Relaxed surfaces of Zr8CO3 (C2/m)

Miller indices refer to the conventional cell with roughly a = 10.4 Å, b = 6.5 Å, c = 7.6 Å, beta = 132.5°. A slab's termination, or an adsorbate's site, needn't be the most stable one. Unless it was free, the lattice is the bulk crystal's, which may come from another functional.

A (110) slab (3 C, 9 O and 24 Zr atoms), relaxed in PBEsol with the first 12 atoms held:
36
Lattice="6.1157 0 0 1.767 6.3013 0 0 0 27.8664" pbc="T T F"
Zr 3.271 0.799 12.499
Zr 4.16 3.948 12.472
O 5.25 1.943 12.702
O 6.133 5.094 12.702
Zr 1.113 3.088 12.906
Zr 1.991 6.24 12.932
Zr 5.039 1.983 14.983
Zr 5.929 5.168 14.986
C 0 0 15.188
O 0.884 3.151 15.188
Zr 1.954 1.133 15.391
Zr 2.843 4.318 15.394
O 2.58 2.704 7.648
O 3.458 5.833 7.626
Zr 0.699 1.522 7.651
Zr 1.575 4.673 7.682
Zr 3.633 0.69 8.045
Zr 4.534 3.85 8.002
Zr 2.419 2.743 10.035
Zr 3.3 5.882 10.021
O 3.513 0.735 10.233
C 4.39 3.883 10.217
Zr 5.484 1.911 10.415
Zr 6.344 5.008 10.426
Zr 5.873 0.069 17.443
Zr 6.727 3.222 17.463
O 1.743 1.229 17.658
O 2.619 4.346 17.659
Zr 3.734 2.357 17.875
Zr 4.607 5.503 17.889
Zr 1.612 1.259 19.864
Zr 2.485 4.393 19.867
C 3.525 2.413 20.208
Zr 4.52 0.445 20.279
Zr 5.412 3.565 20.275
O 4.422 5.555 20.281

A (11-1) slab (3 C, 9 O and 24 Zr atoms), relaxed in PBEsol with the first 12 atoms held:
36
Lattice="6.1157 0 0 -1.7317 6.3111 0 0 0 28.8487" pbc="T T F"
O 0.884 1.94 12.465
O 0.018 5.096 12.465
Zr 2.843 2.497 13.511
Zr 1.991 5.621 13.509
Zr 0.654 0.181 13.92
Zr -0.187 3.343 13.929
O 2.633 0.725 14.947
C 1.767 3.881 14.947
Zr 4.612 1.27 15.974
Zr 3.721 4.419 15.965
Zr 1.543 2.141 16.384
Zr 0.691 5.264 16.383
O 4.499 1.264 7.731
O 3.642 4.394 7.734
Zr 0.189 1.747 8.653
Zr -0.671 4.91 8.651
Zr 3.296 2.617 8.766
Zr 2.478 5.782 8.78
O 5.216 3.155 9.955
C 4.359 6.3 9.956
Zr 1.969 0.542 10.984
Zr 1.142 3.704 11.005
Zr 5.037 1.384 11.413
Zr 4.152 4.568 11.414
O 3.519 2.672 17.419
O 2.661 5.819 17.421
Zr 0.223 0.068 18.492
Zr -0.628 3.193 18.492
Zr 3.303 0.911 18.901
Zr 2.411 4.061 18.893
C 5.255 1.448 19.903
O 4.4 4.608 19.903
Zr 0.286 5.148 20.839
Zr 1.12 2.009 20.886
Zr 4.193 2.839 21.249
Zr 3.321 6.022 21.249

A (001) slab (2 C, 6 O and 16 Zr atoms), relaxed in PBEsol with the first 8 atoms held:
24
Lattice="6.1157 0 0 -2.617 5.5275 0 0 0 25.396" pbc="T T F"
Zr 2.808 2.094 11.268
Zr -1.539 4.845 11.287
O 0.848 1.399 12.228
O 2.598 4.162 12.228
Zr 5.004 0.704 13.188
Zr 0.618 3.48 13.168
Zr 1.919 0.7 14.131
Zr 3.687 3.494 14.131
Zr 4.986 0.715 7.626
Zr 0.696 3.431 7.587
Zr 1.929 0.715 8.522
Zr 3.678 3.478 8.522
O 6.078 0.024 9.397
C 1.718 2.784 9.405
Zr -0.231 2.116 10.339
Zr 1.487 4.831 10.339
C 6.058 0.036 15.077
O 1.678 2.809 15.085
Zr -0.266 2.063 16.034
Zr 1.521 4.885 16.034
Zr 2.65 2.194 16.941
Zr -1.663 4.924 16.941
O 0.971 1.313 17.649
O 2.727 4.088 17.649
